Relaxed structures: amorphous Mo44N37W12Al7

A learned potential made each cell by melting and quenching, and DFT then relaxed it at 0 K.

A cell of the glass, with its volume free (7 Al, 44 Mo, 37 N and 12 W atoms), relaxed in r2SCAN:
100
Lattice="10.7134 0 0 0 10.7134 0 0 0 10.7134" pbc="T T T"
Mo 2.076 1.517 0.049
Al 0.623 8.179 0.202
N 4.877 9.284 0.176
Mo 7.652 2.111 0.452
W 5.166 5.051 0.592
Mo 6.409 8.246 0.681
N 6.842 6.298 0.806
Mo 3.035 9.512 0.781
N 10.17 4.483 1.036
W 8.185 4.713 1.026
Mo 10.528 0.076 1.068
N 3.324 4.416 1.059
N 0.347 2.037 1.182
W 1.378 3.951 1.345
Mo 2.722 6.477 1.534
N 3.314 0.681 1.661
Mo 5.38 10.671 1.652
Mo 4.201 2.614 1.828
N 7.297 9.682 1.771
Mo 10.428 6.345 1.918
N 6.193 1.779 2.195
N 4.619 6.082 2.424
Mo 8.822 8.27 2.483
Mo 8.21 0.722 2.647
W 9.689 2.842 2.582
W 1.726 1.643 2.735
Al 6.52 6.401 2.723
W 0.945 9.023 2.787
N 1.501 5.308 2.866
N 9.782 10.016 2.867
W 6.647 3.561 3.164
W 4.284 7.798 3.419
Mo 3.32 10.316 3.502
N 10.512 7.515 3.648
N 4.596 3.359 3.703
Mo 8.533 5.243 3.799
Mo 6.348 9.437 3.764
Mo 2.574 3.882 3.914
Al 10.61 0.412 4.136
N 2.503 8.473 4.231
Mo 5.344 1.387 4.255
N 9.872 3.905 4.379
Mo 1.625 6.577 4.38
N 7.259 0.529 4.47
N 8.123 8.607 4.532
Mo 4.689 5.322 4.65
Mo 0.648 2.785 5.016
Mo 8.556 2.202 5.091
N 6.647 2.784 5.239
Mo 6.66 7.313 5.314
Al 9.693 7.597 5.326
W 2.538 1.066 5.569
Mo 1.538 9.445 5.713
N 8.479 6.172 5.796
Mo 3.659 7.61 5.946
Mo 8.176 10.097 5.928
Mo 7.019 4.546 6.003
N 0.408 6.188 6.064
N 4.414 1.259 6.202
Mo 4.949 10.019 6.269
Mo 2.2 5.109 6.422
N 10.231 9.12 6.382
Al 9.864 4.749 6.45
N 4.116 5.84 6.591
Mo 10.384 0.593 6.692
Mo 6.161 1.999 7.101
N 1.734 0.07 7.384
Mo 4.632 4.205 7.617
Al 0.829 2.986 7.678
N 2.76 3.351 7.713
Mo 1.047 7.375 7.709
N 6.497 5.252 7.824
Mo 7.884 6.671 7.779
Mo 5.222 6.968 8.118
N 4.952 9.094 8.138
Mo 6.981 9.295 8.075
Mo 3.463 1.348 8.18
W 2.976 9.224 8.217
Mo 9.592 9.03 8.343
N 10.035 4.204 8.398
N 10.235 1.571 8.469
W 8.181 1.198 8.572
N 1.713 5.684 8.58
N 9.79 7.057 8.644
Mo 7.928 4.003 8.658
Al 0.768 0.187 9.101
N 6.806 7.652 9.344
N 4.404 5.484 9.39
Mo 5.387 10.669 9.53
Mo 5.536 2.624 9.649
N 3.1 10.655 9.637
Mo 2.663 4.203 9.701
Mo 2.921 6.899 9.731
Mo 0.113 5.558 9.874
N 3.668 2.387 10.016
W 10.239 2.901 10.04
N 10.272 9.715 10.095
N 6.796 4.029 10.363
Mo 8.565 7.079 10.386
Mo 8.234 10.113 10.679

A cell of the glass, with its volume free (7 Al, 44 Mo, 37 N and 12 W atoms), relaxed in r2SCAN:
100
Lattice="10.8085 0 0 0 10.8085 0 0 0 10.8085" pbc="T T T"
Al 8.681 3.433 0.039
Mo 3.432 8.716 0.026
W 9.983 0.836 0.103
Al 9.868 6.51 0.155
Mo 4.372 1.469 0.41
N 0.12 9.887 0.376
N 4.561 10.232 0.408
N 7.212 8.506 0.743
Mo 7.059 5.689 0.776
Mo 1.571 5.613 1.025
N 3.279 6.802 0.993
Mo 0.34 2.949 1.097
Mo 6.247 3.377 1.285
N 9.571 8.003 1.478
Mo 1.599 -0.001 1.695
Mo 7.239 10.52 1.804
Mo 8.43 1.913 2.148
Mo 2.763 2.583 2.154
Mo 9.198 4.941 2.326
N 6.008 6.473 2.329
W 9.792 9.858 2.289
Mo 3.737 5.425 2.523
Mo 2.599 8.039 2.536
Mo 4.294 10.409 2.538
N 4.594 3.537 2.595
W 7.831 7.651 2.55
W 10.758 7.06 2.792
N 10.214 3.267 2.916
N 1.806 6.073 3.045
N 6.192 9.283 3.003
Al 5.474 1.777 3.185
Al 10.76 1.381 3.287
N 7.07 3.021 3.449
N 2.472 10.085 3.406
W 5.044 7.738 3.531
W 1.012 4.351 3.727
Mo 6.711 5.101 3.67
Mo 2.292 1.274 4.299
W 0.676 9.511 4.251
Mo 8.848 3.356 4.527
N 8.097 7.921 4.512
Mo 8.62 0.523 4.589
Mo 3.983 3.715 4.65
N 10.788 7.615 4.794
W 9.148 6.22 4.892
Mo 6.279 10.239 4.866
W 3.389 9.402 5.069
N 5.738 4.228 5.372
Mo 6.536 2.335 5.486
N 5.13 8.493 5.45
Mo 3.952 6.491 5.648
W 4.359 0.964 5.672
Mo 9.159 9.124 5.656
Al 10.762 1.957 5.854
N 2.99 2.449 5.874
Mo 6.81 7.617 6.01
Al 1.063 6.675 6.091
Mo 1.834 4.088 6.165
N 7.301 0.521 6.347
N 2.656 7.818 6.281
N 0.181 9.666 6.34
Mo 7.128 5.024 6.528
Mo 9.878 4.445 6.731
N 5.402 6.274 7.067
N 3.521 10.731 7.185
Mo 8.513 1.816 7.264
W 1.89 9.427 7.331
Mo 2.022 1.495 7.421
N 5.268 2.44 7.409
Mo 4.461 4.476 7.386
N 8.154 3.768 7.749
W 9.26 7.233 7.725
N 0.483 7.266 7.783
Mo 10.459 0.184 7.89
Mo 7.671 9.726 7.897
N 1.665 3.441 8.138
Al 4.705 0.893 8.385
Mo 6.451 7.056 8.584
N 9.464 9.251 8.638
Mo 0.897 5.379 8.689
N 3.43 5.102 8.913
N 6.101 10.668 8.928
Mo 8.523 5.281 9.05
Mo 10.802 2.846 9.111
Mo 6.384 3.321 9.078
N 9.211 1.517 9.195
N 2.411 9.185 9.263
N 3.242 1.385 9.456
Mo 0.418 8.478 9.456
N 6.524 5.349 9.709
N 4.865 7.579 9.796
Mo 1.622 0.235 9.919
Mo 2.773 3.407 9.924
Mo 7.322 1.094 9.96
Mo 6.023 9.166 10.226
N 0.897 6.803 10.325
N 0.972 4.173 10.416
N 4.852 3.457 10.51
Mo 4.409 5.615 10.57
Mo 8.879 9.123 10.589

A cell of the glass, with its volume free (7 Al, 44 Mo, 37 N and 12 W atoms), relaxed in r2SCAN:
100
Lattice="10.7734 0 0 0 10.7734 0 0 0 10.7734" pbc="T T T"
Mo 5.816 6.78 0.01
N 1.213 6.554 0.166
N 7.392 5.55 0.321
N 1.02 10.301 0.282
N 4.869 8.526 0.467
Mo 10.42 3.448 0.633
Mo 3.116 7.272 0.757
Mo 0.49 8.46 0.827
Al 4.056 4.481 0.944
Mo 8.145 1.888 0.955
Al 2.213 2.44 0.962
W 6.258 10.195 0.974
N 9.884 5.271 1.116
N 7.544 8.602 1.213
Mo 8.737 6.873 1.419
N 4.429 0.175 1.528
N 9.772 0.851 1.483
Mo 2.435 10.443 1.545
Mo 5.503 2.201 1.682
Mo 9.062 9.756 1.947
Mo 0.812 5.91 1.994
Mo 6.611 4.829 2.064
N 3.02 5.622 2.083
Al 4.416 9.003 2.433
N 1.939 1.425 2.553
N 10.747 3.235 2.652
N 7.241 1.74 2.784
Mo 4.857 6.339 2.794
N 0.062 9.335 2.846
Mo 9.222 4.599 3.129
W 6.938 8.434 3.242
Mo 1.85 8.391 3.311
Mo 9.509 1.789 3.356
Mo 3.766 1.287 3.501
Mo 9.768 7.514 3.574
Mo 6.291 0.268 3.731
Al 4.529 3.813 3.833
W 1.048 0.217 4.009
Mo 1.493 2.891 4.019
Mo 2.531 5.625 4.145
N 0.824 6.662 4.078
W 7.139 3.029 4.301
N 5.875 7.189 4.33
N 9.124 5.99 4.721
N 9.965 0.47 4.841
N 9.122 3.356 4.909
Mo 7.143 5.813 4.92
N 7.013 9.53 5.048
Mo 3.602 9.637 5.033
N 1.568 9.417 5.161
Mo 8.938 9.641 5.23
Mo 0.08 5.024 5.254
N 4.78 0.605 5.389
Mo 4.296 6.818 5.449
Mo 3.178 1.784 6.033
Mo 1.254 7.597 6.016
Mo 6.935 0.773 6.105
N 1.012 3.462 6.179
N 10.027 8.227 6.19
Mo 10.762 1.698 6.266
N 6.513 2.721 6.28
N 4.877 8.774 6.364
Mo 5.481 4.354 6.462
N 7.56 7.05 6.614
W 8.301 3.645 6.768
W 2.361 5.01 6.935
Mo 1.685 10.559 6.874
N 8.762 1.51 7.026
N 3.624 3.379 7.046
W 9.452 6.377 7.01
Mo 6.802 8.876 6.995
N 4.146 6.06 7.277
Mo 3.359 8.04 7.543
W 4.484 10.573 7.466
W 0.125 4.092 8.074
Mo 10.512 8.94 8.052
N 6.53 10.659 8.079
Al 8.57 10.668 8.069
Mo 6.827 5.939 8.161
N 5.518 4.359 8.545
N 0.772 10.583 8.714
Mo 9.152 2.3 8.93
W 1.033 6.769 8.875
Al 1.181 1.741 8.996
Mo 3.647 3.049 9.018
N 9.733 7.232 8.97
N 6.866 7.804 9.126
W 4.136 5.753 9.266
N 2.881 7.557 9.448
Mo 9.051 5.397 9.545
Mo 5.487 9.243 9.454
Mo 2.313 9.507 9.615
Mo 6.557 1.021 9.748
Mo 1.749 4.46 10.102
Mo 8.535 8.634 10.084
W 6.615 3.868 10.157
Al 3.958 0.677 10.303
Mo 10.026 0.165 10.351
N 5.128 2.309 10.354
N 8.575 3.395 10.488

A cell of the glass, with its volume free (7 Al, 44 Mo, 37 N and 12 W atoms), relaxed in r2SCAN:
100
Lattice="10.8171 0 0 0 10.8171 0 0 0 10.8171" pbc="T T T"
N 8.74 0.511 0.049
Mo 3.579 9.015 0.028
Mo 9.113 9.356 0.252
N 0.945 4.852 0.462
Mo 7.074 6.749 0.612
N 6.5 1.841 0.693
Mo 7.469 3.754 0.769
Mo 5.953 9.117 0.842
Al 4.651 0.612 0.913
N 8.952 5.442 1.086
N 2.401 7.867 1.184
Mo 10.202 1.136 1.451
Mo 1.004 3.187 1.725
Mo 5.507 4.938 1.77
Mo 0.398 8.213 1.754
N 0.902 10.599 1.814
Mo 7.588 0.655 1.889
Mo 2.609 5.883 1.927
Al 3.557 3.255 2.016
W 10.739 5.628 2.155
N 3.932 1.472 2.379
Mo 8.219 8.716 2.591
Al 3.236 8.592 2.731
Mo 1.969 1.118 2.772
Mo 8.119 5.585 2.921
N 9.727 7.256 3.038
N 4.01 6.79 3.112
W 5.948 7.434 3.204
N 9.113 1.11 3.287
Mo 10.562 10.215 3.449
N 6.492 1.258 3.514
N 6.571 4.316 3.528
Mo 5.419 10.037 3.54
N 1.297 8.771 3.577
Al 4.831 1.964 3.927
Mo 7.94 2.821 3.864
W 1.983 4.104 4.213
Mo 4.519 5.044 4.19
Mo 1.031 6.906 4.299
W 10.747 1.752 4.352
Al 10.105 4.308 4.445
N 8.966 9.264 4.462
N 7.298 6.803 4.567
Mo 7.699 0.076 4.697
N 3.992 0.377 4.765
Mo 2.323 10.013 4.916
N 2.645 5.92 5.022
W 9.352 7.144 5.122
Mo 3.823 7.607 5.085
Mo 7.494 4.882 5.468
Mo 7.196 8.666 5.796
Mo 3.158 1.811 5.966
N 5.524 4.679 6.065
N 0.087 6.351 6.062
N 2.553 3.749 6.221
Mo 5.045 10.239 6.194
N 10.586 1.486 6.407
Mo 8.729 2.437 6.366
N 5.358 8.224 6.485
N 0.893 9.752 6.527
Al 5.7 2.818 6.626
W 9.745 10.346 6.574
W 0.685 3.242 6.659
N 9.067 8.306 6.76
Mo 2.144 5.895 6.962
Mo 4.911 6.282 6.965
N 8.134 4.168 7.265
Mo 9.958 5.074 7.253
Mo 2.6 8.896 7.317
W 7.147 0.425 7.431
Mo 1.376 0.599 7.636
N 3.167 1.694 8.04
Mo 3.444 3.922 8.092
N 1.618 7.324 8.31
N 5.477 3.553 8.458
Mo 5.869 8.568 8.461
Mo 8.315 8.794 8.505
W 4.401 0.2 8.606
Mo 0.309 9.036 8.575
W 7.506 3.049 8.858
N 3.843 9.11 8.867
W 9.492 0.981 9.064
N 10.565 5.471 9.115
Mo 3.561 6.957 9.128
N 0.669 1.465 9.351
Mo 5.505 5.345 9.605
N 9.298 3.001 9.655
W 0.334 3.509 9.69
N 7.494 4.993 9.888
Mo 6.813 0.345 10.012
Mo 2.646 1.873 9.998
N 8.47 7.639 10.047
Al 9.094 5.884 10.093
Mo 1.114 6.634 10.237
Mo 5.186 2.846 10.35
N 5.432 7.526 10.273
Mo 0.975 10.541 10.508
N 0.154 8.558 10.597
Mo 3.074 4.591 10.692
N 2.998 0.063 10.804

A cell of the glass, with its volume free (7 Al, 44 Mo, 37 N and 12 W atoms), relaxed in r2SCAN:
100
Lattice="10.7944 0 0 0 10.7944 0 0 0 10.7944" pbc="T T T"
Mo 10.004 5.299 0.056
N 8.009 8.545 0.317
Mo 1.227 2.944 0.39
N 2.323 10.679 0.459
N 3.344 2.644 0.554
N 3.861 5.105 0.706
Mo 9.095 2.079 0.766
Mo 5.29 3.538 0.761
N 1.14 4.877 0.758
N 10.573 9.457 0.757
N 0.158 1.373 1.027
W 3.143 8.897 1.318
Mo 5.95 9.076 1.278
Mo 3.74 1.021 1.642
W 7.6 6.883 1.564
Al 8.902 9.531 1.689
N 8.435 0.566 1.862
N 6.415 5.12 1.856
N 9.378 5.913 1.935
Mo 4.736 6.483 1.929
N 2.45 7.059 1.905
Mo 0.983 10.313 2.016
Mo 6.492 1.244 2.108
W 8.114 4.119 2.149
Mo 2.93 3.812 2.228
Mo 0.19 4.772 2.601
N 4.594 8.406 2.589
Mo 0.562 2.061 2.924
N 6.363 10.166 2.924
N 2.875 10.282 2.852
Al 1.346 7.535 3.359
N 10.579 0.21 3.514
N 7.809 2.794 3.602
W 4.485 2.585 3.844
N 1.851 4.687 3.825
Mo 6.386 6.017 3.843
Mo 8.708 0.95 3.865
Mo 9.223 6.524 3.875
Mo 7.283 8.59 3.982
Mo 3.598 5.49 4.359
Mo 10.424 9.181 4.362
Mo 9.6 3.482 4.524
N 5.411 4.307 4.475
Mo 4.547 8.061 4.533
W 3.007 0.331 4.57
Mo 5.66 0.132 4.677
N 2.698 7.341 4.859
Mo 1.977 3.031 5.122
N 8.87 8.176 5.15
Mo 0.613 5.369 5.309
Mo 0.302 0.859 5.401
Mo 6.756 2.924 5.418
N 9.314 5.351 5.459
N 6.246 7.298 5.452
N 7.408 0.995 5.655
Mo 1.716 8.852 5.907
Mo 8.408 10.061 6.045
Mo 4.609 4.383 6.414
Al 4.156 1.846 6.576
Mo 9.134 1.942 6.728
N 0.812 6.894 6.737
Mo 6.289 8.837 6.786
N 0.706 2.296 6.862
N 6.72 4.437 6.861
W 2.749 6.258 6.884
W 9.846 7.632 6.854
Mo 3.979 9.955 6.966
Mo 8.74 4.496 7.118
Al 6.508 6.285 7.076
W 6.394 0.662 7.425
W 1.893 0.787 7.645
N 3.018 8.17 7.601
Mo 10.321 9.996 7.636
Mo 2.115 3.69 7.682
N 4.698 6.09 7.668
Mo 6.177 3.041 8.33
N 6.717 7.508 8.523
Mo 0.197 5.821 8.55
Al 1.718 8.979 8.72
Mo 10.518 2.943 8.767
N 2.234 5.426 8.802
W 4.655 7.985 8.922
N 9.385 4.66 9.007
W 7.518 9.41 9.088
Mo 8.496 1.275 9.233
N 1.603 2.036 9.318
Mo 4.183 4.988 9.334
N 9.368 10.29 9.41
Mo 3.819 2.145 9.46
N 6.229 4.606 9.817
Mo 9.937 8.346 9.946
Mo 3.746 10.389 9.854
Al 6.742 6.405 10.031
Mo 0.459 0.185 10.147
Al 7.934 3.825 10.059
N 2.917 8.325 10.119
N 5.628 9.52 10.065
Mo 6.101 0.754 10.334
N 0.476 6.945 10.303
W 2.397 6.441 10.77

A cell of the glass, with its volume free (7 Al, 44 Mo, 37 N and 12 W atoms), relaxed in r2SCAN:
100
Lattice="10.757 0 0 0 10.757 0 0 0 10.757" pbc="T T T"
Mo 5.052 4.579 0.036
Mo 1.992 1.066 0.068
W 7.291 10.206 0.133
Mo 5.463 1.406 0.228
N 5.526 6.661 0.257
W 8.14 2.08 0.479
W 9.748 4.767 0.497
Mo 3.58 6.954 0.938
Mo 9.277 7.632 0.946
Mo 4.25 9.897 0.939
N 6.362 3.026 1.106
Mo 10.116 10.264 1.185
N 3.67 3.612 1.253
N 1.46 2.409 1.439
Mo 6.396 8.143 1.488
Mo 1.73 4.455 1.728
N 2.696 8.678 1.668
N 8.245 9.483 1.719
N 9.494 1.451 1.8
N 7.627 6.582 1.776
N 4.76 0.975 2.011
W 7.224 4.537 2.036
Mo 0.885 7.694 2.108
N 9.249 4.557 2.377
Mo 3.163 2.131 2.606
N 5.301 9.186 2.718
N 4.245 6.694 2.793
Mo 2.082 10.259 2.82
Mo 0.449 1.619 2.911
Mo 4.34 4.659 2.853
W 6.12 2.181 3.088
N 9.787 7.51 3.065
Mo 8.46 0.316 3.252
Al 10.395 5.686 3.272
Mo 8.81 2.858 3.482
W 2.523 6.378 3.806
Mo 7.724 6.979 3.822
W 4.711 10.678 3.808
Mo 10.679 9.299 3.94
Mo 5.379 7.514 4.136
N 6.662 0.482 4.251
Mo 1.683 3.851 4.429
N 1.264 7.774 4.455
N 0.173 2.398 4.726
N 2.93 10.152 4.7
W 6.482 4.744 4.839
N 9.038 10.012 4.965
N 8.252 3.821 5.109
N 10.453 5.255 5.05
Mo 4.213 2.908 5.173
Mo 1.718 1.015 5.282
Al 7.225 9.48 5.324
N 5.354 9.227 5.479
Mo 7.032 2.135 5.595
Mo 9.911 0.838 5.79
N 8.113 7.785 5.817
Mo 3.715 5.503 5.916
N 5.531 6.336 5.868
Mo 1.005 6.317 6.141
Mo 1.866 9 6.051
Mo 10.166 3.695 6.31
Mo 8.813 5.949 6.445
W 4.048 10.704 6.397
Mo 9.846 8.845 6.541
N 3.222 1.758 6.562
N 5.888 3.641 6.566
N 8.744 2.241 6.829
Al 4.902 8.001 6.913
Mo 2.126 3.324 7.162
N 5.657 1.049 7.367
N 2.311 5.347 7.362
Mo 6.453 5.724 7.628
Mo 7.599 8.205 7.841
W 0.834 0.027 8.164
Al 6.045 2.752 8.224
Al 6.129 10.296 8.211
Mo 8.96 1.018 8.335
Al 0.963 8.008 8.343
Mo 0.387 4.978 8.378
Mo 3.594 1.472 8.607
Mo 3.199 6.761 8.558
Mo 8.547 3.941 8.684
N 1.591 1.899 8.797
Mo 3.348 9.501 8.762
W 9.406 6.755 8.904
N 7.865 10.129 8.945
N 7.555 2.234 9.269
N 6.579 4.654 9.305
Mo 9.671 9.299 9.407
Al 10.669 2.557 9.633
N 4.731 2.796 9.564
Mo 5.434 8.102 9.624
Mo 2.629 3.508 9.819
N 5.059 10.275 9.815
N 3.246 5.555 10.184
N 0.381 10.675 10.233
N 0.767 4.216 10.399
W 7.449 6.042 10.47
Mo 1.196 6.322 10.574
Mo 1.627 9.085 10.727
